Relaxed structures: Fd-3m YIr2(111) on Pmmn RuB2(100)

3 cells of YIr2(111) on 4 of RuB2(100), with [11-2] along [010]; the film is strained by +1.3% and +0.9% in the plane and −0.7% along its normal. The learned potential PET-MAD placed the film on the substrate, for up to three pairs of terminations. DFT then relaxed up to 6 Å on each side of the interface, with the rest of the substrate held and the rest of the film rigid, and the same atoms of each slab alone.

The interface (64 B, 36 Ir, 32 Ru and 18 Y atoms), relaxed in r2SCAN+rVV10:
150
Lattice="0 9.2898 0 -8.0754 -4.6449 0 0 0 35.84" pbc="T T F"
B -6.589 -0.839 6.597
B -2.551 -0.839 6.597
B -2.553 0.85 6.594
B -6.591 0.85 6.594
B -6.589 3.806 6.597
B -2.551 3.806 6.597
B -6.591 5.495 6.594
B -2.553 5.495 6.594
Ru -4.619 0.003 6.66
Ru -0.581 0.003 6.66
Ru -4.619 4.648 6.66
Ru -0.581 4.648 6.66
Ru -7.42 -2.319 7.849
Ru -7.42 2.326 7.849
Ru -3.382 2.326 7.849
Ru -3.382 6.971 7.849
B -5.455 -1.421 7.885
B -5.457 1.426 7.888
B -1.419 1.426 7.888
B -5.455 3.224 7.885
B -1.418 3.224 7.885
B -5.457 6.071 7.888
B -1.419 6.071 7.888
B -1.418 7.868 7.885
B -6.582 -3.736 9.34
B -6.581 -0.907 9.341
B -2.543 -0.907 9.341
B -6.582 0.909 9.34
B -2.544 0.909 9.34
B -6.581 3.738 9.341
B -2.543 3.738 9.341
B -2.544 5.554 9.34
Ru -4.627 0.003 9.405
Ru -0.589 0.003 9.405
Ru -4.627 4.648 9.405
Ru -0.589 4.648 9.405
Ru -7.458 -2.321 10.769
B -5.495 -1.407 10.779
B -5.497 1.41 10.781
B -1.46 1.41 10.781
Ru -7.458 2.324 10.769
Ru -3.42 2.324 10.769
B -5.495 3.237 10.779
B -1.458 3.237 10.779
B -5.497 6.055 10.781
B -1.46 6.054 10.781
Ru -3.42 6.969 10.769
B -1.458 7.882 10.779
B -6.61 -3.726 12.211
B -6.61 -0.906 12.202
B -2.567 -0.91 12.216
Ru -4.644 0.001 12.219
B -6.608 0.922 12.21
B -2.564 0.923 12.234
B -6.61 3.734 12.214
B -2.569 3.731 12.214
Ru -4.646 4.645 12.235
Ru -0.611 4.651 12.239
B -2.567 5.564 12.218
Ru -0.608 0.008 12.259
Ru -7.478 -2.304 13.58
B -5.509 -1.416 13.633
B -5.519 1.415 13.648
Ru -7.481 2.333 13.596
Ru -3.44 2.321 13.601
B -5.525 6.06 13.649
Ru -3.433 6.965 13.592
B -1.477 1.404 13.715
B -5.518 3.236 13.659
B -1.486 3.228 13.657
B -1.482 6.055 13.676
B -1.482 7.886 13.673
B -6.633 -0.884 15.048
B -6.666 -3.748 15.074
B -2.61 -0.893 15.116
Ru -4.644 -0.006 15.076
B -6.643 0.914 15.068
B -6.636 3.728 15.127
B -2.651 3.761 15.078
Ru -4.701 4.641 15.137
Ru -0.653 4.63 15.14
B -2.591 5.566 15.117
Ru -0.633 -0.038 15.205
B -2.546 0.943 15.193
B -5.539 -3.067 16.31
Ru -7.476 -2.307 16.35
Ru -7.518 2.291 16.396
Ru -3.52 2.355 16.404
B -5.539 2.976 16.397
B -1.561 3.216 16.361
Ru -3.579 6.985 16.351
B -1.461 7.711 16.353
B -5.563 -1.323 16.513
B -5.553 1.185 16.565
B -1.635 6.03 16.774
B -1.426 1.587 16.876
Y -3.041 -0.03 18.084
Y -8.071 -0.057 18.24
Y -5.533 4.589 18.32
Ir -5.57 1.606 18.555
Ir -0.283 1.381 18.663
Ir -2.702 6.015 18.659
Y -5.512 -1.715 19.237
Y -2.779 2.979 19.263
Y -0.221 7.654 19.273
Ir -4.208 0.637 20.718
Ir -6.84 0.66 20.771
Ir -0.121 2.95 20.776
Ir -6.905 5.284 20.841
Ir -4.136 5.286 20.823
Ir -2.835 7.607 20.768
Ir -1.483 0.62 20.88
Ir -5.516 2.97 20.881
Ir -1.5 5.274 20.889
Y -5.527 -1.685 22.498
Y -2.828 2.948 22.517
Y -0.154 7.593 22.523
Ir -2.934 -0.14 22.923
Ir -0.065 4.486 22.932
Ir -5.515 4.555 22.946
Y -5.53 1.416 23.508
Y -0.146 1.416 23.508
Y -2.838 6.061 23.508
Ir -6.894 -0.897 25.14
Ir -4.156 -0.89 25.146
Ir -2.833 1.4 25.143
Ir -4.202 3.748 25.14
Ir -6.848 3.755 25.146
Ir -1.464 3.755 25.146
Ir -5.524 6.045 25.143
Ir -0.141 6.045 25.143
Ir -1.51 8.393 25.14
Y -5.527 1.42 26.778
Y -0.143 1.42 26.778
Y -2.835 6.065 26.778
Ir -5.525 -1.672 27.22
Ir -2.833 2.973 27.22
Ir -0.141 7.618 27.22
Y -2.835 -0.125 28.094
Y -5.527 4.52 28.094
Y -0.143 4.52 28.094
Ir -6.889 -2.459 29.311
Ir -5.529 -0.105 29.318
Ir -6.847 2.181 29.312
Ir -4.197 2.186 29.311
Ir -1.463 2.181 29.312
Ir -2.837 4.539 29.318
Ir -4.155 6.826 29.312
Ir -1.505 6.831 29.311
Ir -0.145 9.184 29.318

The strained slab of Fd-3m YIr2(111) alone (36 Ir and 18 Y atoms), relaxed in r2SCAN+rVV10:
54
Lattice="0 9.2898 0 -8.0754 -4.6449 0 0 0 25.6" pbc="T T F"
Y -2.797 -0.123 7.228
Y -5.488 4.522 7.228
Y -0.105 4.522 7.228
Ir -5.484 1.428 7.665
Ir -0.101 1.428 7.665
Ir -2.792 6.073 7.665
Y -5.495 -1.661 8.397
Y -2.804 2.983 8.397
Y -0.112 7.628 8.397
Ir -6.825 0.676 9.844
Ir -1.442 0.676 9.844
Ir -5.5 2.963 9.844
Ir -0.116 2.963 9.844
Ir -4.134 5.321 9.844
Ir -2.808 7.608 9.844
Ir -4.171 0.673 9.858
Ir -6.863 5.318 9.858
Ir -1.479 5.318 9.858
Y -5.497 -1.661 11.584
Y -2.805 2.984 11.584
Y -0.113 7.629 11.584
Ir -2.8 -0.112 11.957
Ir -5.492 4.533 11.957
Ir -0.108 4.533 11.957
Y -5.497 1.437 12.543
Y -0.114 1.437 12.543
Y -2.806 6.081 12.543
Ir -6.861 -0.877 14.175
Ir -4.124 -0.87 14.18
Ir -2.8 1.42 14.178
Ir -6.816 3.775 14.18
Ir -4.17 3.768 14.175
Ir -1.432 3.775 14.18
Ir -5.492 6.065 14.178
Ir -0.108 6.065 14.178
Ir -1.478 8.413 14.175
Y -5.495 1.44 15.813
Y -0.111 1.44 15.813
Y -2.803 6.085 15.813
Ir -5.493 -1.652 16.254
Ir -2.801 2.993 16.254
Ir -0.109 7.638 16.254
Y -2.803 -0.105 17.129
Y -5.495 4.54 17.129
Y -0.111 4.54 17.129
Ir -6.856 -2.438 18.345
Ir -6.814 2.201 18.347
Ir -4.164 2.207 18.345
Ir -1.431 2.201 18.347
Ir -4.122 6.846 18.347
Ir -1.473 6.851 18.345
Ir -5.496 -0.085 18.353
Ir -2.804 4.559 18.353
Ir -0.113 9.204 18.353

The interface (64 B, 36 Ir, 32 Ru and 18 Y atoms), relaxed in r2SCAN+rVV10:
150
Lattice="0 9.2898 0 -8.0754 -4.6449 0 0 0 38.4" pbc="T T F"
B -6.589 -0.839 7.471
B -2.551 -0.839 7.471
Ru -4.619 0.003 7.535
Ru -0.581 0.003 7.535
B -2.553 0.85 7.469
B -6.591 0.85 7.469
B -6.589 3.806 7.471
B -2.551 3.806 7.471
Ru -4.619 4.648 7.535
Ru -0.581 4.648 7.535
B -6.591 5.495 7.469
B -2.553 5.495 7.469
Ru -7.42 -2.319 8.724
Ru -7.42 2.326 8.724
Ru -3.382 2.326 8.724
Ru -3.382 6.971 8.724
B -5.455 -1.421 8.759
B -5.457 1.426 8.762
B -1.419 1.426 8.762
B -5.455 3.224 8.759
B -1.418 3.224 8.759
B -5.457 6.071 8.762
B -1.419 6.071 8.762
B -1.418 7.868 8.759
B -6.582 -3.736 10.214
B -6.581 -0.907 10.216
B -2.543 -0.907 10.216
B -6.582 0.909 10.214
B -2.544 0.909 10.214
B -6.581 3.738 10.216
B -2.543 3.738 10.216
B -2.544 5.554 10.214
Ru -4.627 0.003 10.28
Ru -0.589 0.003 10.28
Ru -4.627 4.648 10.28
Ru -0.589 4.648 10.28
Ru -7.458 -2.321 11.643
Ru -7.458 2.324 11.643
Ru -3.42 2.324 11.643
Ru -3.42 6.969 11.643
B -5.495 -1.407 11.654
B -5.497 1.41 11.655
B -1.46 1.41 11.655
B -5.495 3.237 11.654
B -1.458 3.237 11.654
B -5.497 6.055 11.655
B -1.46 6.054 11.655
B -1.458 7.882 11.654
B -6.613 -3.733 13.087
B -6.608 -0.917 13.092
B -2.571 -0.91 13.08
Ru -4.652 0.004 13.123
Ru -0.611 0.001 13.118
B -6.608 0.925 13.099
B -2.569 0.919 13.093
B -6.612 3.723 13.097
B -2.569 3.726 13.088
Ru -4.651 4.64 13.111
Ru -0.604 4.645 13.128
B -2.573 5.557 13.079
Ru -3.449 6.97 14.437
Ru -7.477 -2.333 14.452
B -5.529 -1.414 14.547
Ru -7.477 2.332 14.484
Ru -3.444 2.321 14.463
B -1.472 3.217 14.526
B -5.529 6.051 14.529
B -1.475 6.069 14.509
B -1.492 7.891 14.532
B -5.524 1.412 14.557
B -1.485 1.399 14.555
B -5.524 3.23 14.552
B -2.605 3.736 15.933
B -2.63 5.521 15.873
B -6.65 -3.747 15.994
B -6.643 -0.931 16.006
B -2.619 -0.903 15.974
Ru -4.699 -0.003 16.01
Ru -0.657 -0.007 16.012
B -6.632 0.925 16.005
B -2.609 0.924 16.011
B -6.632 3.736 16.04
Ru -4.664 4.641 15.958
Ru -0.629 4.627 16.075
B -1.518 6.226 17.019
Ru -7.606 -2.353 17.231
Ru -3.534 2.386 17.216
Ru -3.524 6.906 17.186
Ru -7.555 2.316 17.269
B -1.553 3.148 17.275
B -5.491 6.028 17.383
B -5.611 -1.456 17.503
B -5.625 1.445 17.546
B -1.617 7.896 17.496
B -1.621 1.43 17.605
B -5.545 3.252 17.563
Ir -4.327 4.637 18.684
Ir -0.799 -0.067 18.816
Ir -6.606 -0.043 18.801
Y -3.686 0.082 18.935
Y -1.322 5.893 19.484
Y -6.559 -3.176 19.671
Ir -2.614 3.62 20.82
Ir -6.551 1.459 20.909
Ir -1.236 1.432 20.98
Ir -3.893 6.066 20.988
Ir -7.943 -0.893 21.09
Ir -5.294 -0.94 21.087
Ir -7.904 3.681 21.102
Ir -5.22 3.719 21.07
Ir -2.414 -1.001 21.151
Y -3.884 1.39 22.377
Y -6.578 -3.232 22.738
Y -1.167 6.025 22.666
Ir -1.218 2.988 23.146
Ir -3.881 -1.687 23.179
Ir -6.545 2.973 23.187
Y -6.547 -0.094 23.644
Y -3.862 4.468 23.601
Y -1.222 -0.105 23.672
Ir -7.946 -2.477 25.308
Ir -5.249 -2.469 25.314
Ir -3.908 -0.148 25.314
Ir -7.941 2.176 25.314
Ir -5.254 2.168 25.308
Ir -2.557 2.176 25.314
Ir -6.6 4.497 25.314
Ir -1.216 4.497 25.314
Ir -2.562 6.813 25.308
Y -6.599 -0.151 26.906
Y -1.215 -0.151 26.906
Y -3.907 4.494 26.906
Ir -6.595 -3.243 27.495
Ir -3.903 1.402 27.495
Ir -1.212 6.047 27.495
Y -3.903 -1.696 27.864
Y -6.595 2.949 27.864
Y -1.212 2.949 27.864
Ir -7.974 -4.038 29.591
Ir -6.587 -1.657 29.594
Ir -7.908 0.602 29.587
Ir -5.282 0.607 29.591
Ir -2.524 0.602 29.587
Ir -3.895 2.987 29.594
Ir -5.216 5.247 29.587
Ir -2.591 5.252 29.591
Ir -1.203 7.632 29.594
Y -3.892 -1.701 30.988
Y -6.583 2.944 30.988
Y -1.2 2.944 30.988

The strained slab of Fd-3m YIr2(111) alone (36 Ir and 18 Y atoms), relaxed in r2SCAN+rVV10:
54
Lattice="0 9.2898 0 -8.0754 -4.6449 0 0 0 25.6" pbc="T T F"
Ir -6.526 -0.208 6.783
Ir -1.143 -0.208 6.783
Ir -3.834 4.437 6.783
Y -6.578 -3.279 7.198
Y -3.886 1.366 7.198
Y -1.194 6.011 7.198
Ir -5.182 -0.986 8.811
Ir -7.873 3.659 8.811
Ir -2.49 3.659 8.811
Ir -7.894 -0.96 8.865
Ir -2.511 -0.96 8.865
Ir -6.557 1.35 8.86
Ir -1.173 1.35 8.86
Ir -5.202 3.685 8.865
Ir -3.865 5.995 8.86
Y -6.552 -3.291 10.463
Y -3.86 1.354 10.463
Y -1.168 5.999 10.463
Ir -3.856 -1.74 10.992
Ir -6.548 2.905 10.992
Ir -1.165 2.905 10.992
Y -6.551 -0.192 11.479
Y -1.167 -0.192 11.479
Y -3.859 4.453 11.479
Ir -7.907 -2.516 13.14
Ir -5.21 -2.508 13.146
Ir -3.87 -0.187 13.146
Ir -7.902 2.137 13.146
Ir -5.215 2.129 13.14
Ir -2.519 2.137 13.146
Ir -6.562 4.458 13.146
Ir -1.178 4.458 13.146
Ir -2.524 6.774 13.14
Y -6.561 -0.19 14.738
Y -1.177 -0.19 14.738
Y -3.869 4.455 14.738
Ir -6.557 -3.282 15.327
Ir -3.865 1.363 15.327
Ir -1.173 6.008 15.327
Y -3.865 -1.735 15.697
Y -6.557 2.91 15.697
Y -1.173 2.91 15.697
Ir -7.936 -4.077 17.424
Ir -6.548 -1.696 17.427
Ir -7.869 0.563 17.419
Ir -5.244 0.568 17.424
Ir -2.486 0.563 17.419
Ir -3.857 2.948 17.427
Ir -5.178 5.208 17.419
Ir -2.552 5.213 17.424
Ir -1.165 7.593 17.427
Y -3.853 -1.74 18.82
Y -6.545 2.905 18.82
Y -1.161 2.905 18.82

The interface (64 B, 36 Ir, 32 Ru and 18 Y atoms), relaxed in r2SCAN+rVV10:
150
Lattice="0 9.2898 0 -8.0754 -4.6449 0 0 0 38.4" pbc="T T F"
B -6.589 -0.839 7.54
B -2.551 -0.839 7.54
B -2.553 0.85 7.537
B -6.591 0.85 7.537
B -6.589 3.806 7.54
B -2.551 3.806 7.54
B -6.591 5.495 7.537
B -2.553 5.495 7.537
Ru -4.619 0.003 7.603
Ru -0.581 0.003 7.603
Ru -4.619 4.648 7.603
Ru -0.581 4.648 7.603
Ru -7.42 -2.319 8.792
B -5.455 -1.421 8.828
B -5.457 1.426 8.831
B -1.419 1.426 8.831
Ru -7.42 2.326 8.792
Ru -3.382 2.326 8.792
B -5.455 3.224 8.828
B -1.418 3.224 8.828
B -5.457 6.071 8.831
B -1.419 6.071 8.831
Ru -3.382 6.971 8.792
B -1.418 7.868 8.828
B -6.582 -3.736 10.283
B -6.581 -0.907 10.284
B -2.543 -0.907 10.284
Ru -4.627 0.003 10.348
Ru -0.589 0.003 10.348
B -6.582 0.909 10.283
B -2.544 0.909 10.283
B -6.581 3.738 10.284
B -2.543 3.738 10.284
Ru -4.627 4.648 10.348
Ru -0.589 4.648 10.348
B -2.544 5.554 10.283
Ru -7.458 -2.321 11.712
B -5.495 -1.407 11.722
B -5.497 1.41 11.724
B -1.46 1.41 11.724
Ru -7.458 2.324 11.712
Ru -3.42 2.324 11.712
B -5.495 3.237 11.722
B -1.458 3.237 11.722
B -5.497 6.055 11.724
B -1.46 6.054 11.724
Ru -3.42 6.969 11.712
B -1.458 7.882 11.722
Ru -4.65 0.002 13.118
Ru -4.639 4.649 13.139
B -6.608 -3.728 13.155
B -6.602 -0.911 13.161
B -2.562 -0.909 13.167
Ru -0.6 0.001 13.169
B -6.6 0.918 13.163
B -2.562 0.911 13.171
B -6.606 3.733 13.152
B -2.556 3.728 13.173
Ru -0.601 4.644 13.197
B -2.555 5.561 13.173
Ru -7.462 -2.31 14.548
B -5.505 -1.4 14.621
B -5.507 1.403 14.623
B -1.454 1.408 14.615
Ru -7.463 2.32 14.552
Ru -3.425 2.318 14.602
B -5.501 3.233 14.57
B -1.464 3.241 14.639
B -1.466 6.045 14.639
B -5.505 6.062 14.57
Ru -3.424 6.973 14.591
B -1.456 7.878 14.61
Ru -4.546 -0.002 15.877
Ru -4.616 4.649 15.928
B -6.591 3.714 16.044
B -6.587 -3.705 16.057
B -6.547 -0.923 16.091
B -2.541 -0.901 16.061
Ru -0.589 -0.007 16.06
B -6.54 0.919 16.096
B -2.54 0.894 16.062
B -2.568 3.714 16.098
B -2.563 5.572 16.093
Ru -0.61 4.644 16.159
B -5.45 3.187 17.262
B -5.454 6.14 17.275
Ru -7.503 -2.279 17.362
Ru -3.414 2.225 17.403
Ru -7.469 2.275 17.383
Ru -3.408 7.044 17.385
B -1.463 1.377 17.491
B -1.424 3.159 17.504
B -1.425 6.117 17.51
B -1.469 7.896 17.498
Y -5.683 -0.025 18.492
Y -3.264 4.623 18.742
B -5.526 -2.939 18.917
B -5.542 2.938 18.896
Y -7.772 4.62 18.877
Ir -1.481 2.277 19.479
Ir -1.471 6.922 19.501
Ir -4.122 2.106 20.189
Ir -6.923 -2.236 20.307
Ir -4.128 -2.227 20.294
Ir -2.73 -0.089 20.309
Ir -6.916 2.12 20.259
Ir -5.491 4.608 20.348
Ir -0.272 4.551 20.332
Y -5.536 -0.007 21.842
Y -0.153 0.004 21.938
Y -2.861 4.642 21.888
Ir -5.529 -3.021 22.44
Ir -2.809 1.549 22.357
Ir -0.229 6.218 22.358
Y -2.841 -1.506 22.938
Y -5.541 3.081 22.93
Y -0.179 3.147 22.942
Ir -6.892 -3.813 24.531
Ir -5.551 -1.492 24.531
Ir -6.896 0.823 24.526
Ir -4.2 0.832 24.531
Ir -1.513 0.824 24.526
Ir -2.859 3.153 24.531
Ir -4.205 5.468 24.526
Ir -1.508 5.477 24.531
Ir -0.167 7.798 24.531
Y -2.858 -1.496 26.195
Y -5.55 3.149 26.195
Y -0.166 3.149 26.195
Ir -5.544 0.058 26.678
Ir -0.161 0.058 26.678
Ir -2.852 4.703 26.678
Y -5.548 -3.041 27.211
Y -2.856 1.604 27.211
Y -0.164 6.249 27.211
Ir -6.88 -0.71 28.848
Ir -1.497 -0.71 28.848
Ir -4.189 3.935 28.848
Ir -4.214 -0.719 28.852
Ir -5.545 1.596 28.855
Ir -0.162 1.596 28.855
Ir -6.905 3.926 28.852
Ir -1.522 3.926 28.852
Ir -2.853 6.241 28.855
Y -5.547 -3.048 30.462
Y -2.855 1.597 30.462
Y -0.164 6.242 30.462
Ir -2.843 -1.484 30.89
Ir -5.535 3.16 30.89
Ir -0.151 3.16 30.89

The strained slab of Fd-3m YIr2(111) alone (36 Ir and 18 Y atoms), relaxed in r2SCAN+rVV10:
54
Lattice="0 9.2898 0 -8.0754 -4.6449 0 0 0 25.6" pbc="T T F"
Y -5.588 0.027 6.8
Y -0.205 0.027 6.8
Y -2.897 4.672 6.8
Ir -6.913 -2.313 8.185
Ir -4.181 -2.291 8.197
Ir -2.865 -0.031 8.196
Ir -4.221 2.331 8.185
Ir -6.873 2.354 8.197
Ir -1.489 2.354 8.197
Ir -5.556 4.614 8.196
Ir -0.173 4.614 8.196
Ir -1.529 6.976 8.185
Y -5.55 0.005 9.891
Y -0.167 0.005 9.891
Y -2.859 4.65 9.891
Ir -5.545 -3.093 10.28
Ir -2.853 1.552 10.28
Ir -0.161 6.197 10.28
Y -2.854 -1.546 10.872
Y -5.545 3.099 10.872
Y -0.162 3.099 10.872
Ir -6.891 -3.864 12.459
Ir -5.55 -1.543 12.459
Ir -6.896 0.772 12.453
Ir -4.199 0.781 12.459
Ir -1.512 0.772 12.453
Ir -2.859 3.102 12.459
Ir -4.204 5.417 12.453
Ir -1.508 5.426 12.459
Ir -0.167 7.747 12.459
Y -2.857 -1.547 14.123
Y -5.549 3.098 14.123
Y -0.166 3.098 14.123
Ir -5.544 0.007 14.605
Ir -0.16 0.007 14.605
Ir -2.852 4.652 14.605
Y -5.548 -3.092 15.139
Y -2.856 1.553 15.139
Y -0.164 6.198 15.139
Ir -6.88 -0.761 16.775
Ir -4.213 -0.77 16.78
Ir -1.496 -0.761 16.775
Ir -5.545 1.545 16.782
Ir -0.161 1.545 16.782
Ir -6.905 3.875 16.78
Ir -4.188 3.884 16.775
Ir -1.521 3.875 16.78
Ir -2.853 6.19 16.782
Y -5.547 -3.099 18.39
Y -2.855 1.546 18.39
Y -0.163 6.191 18.39
Ir -2.842 -1.536 18.817
Ir -5.534 3.109 18.817
Ir -0.15 3.109 18.817
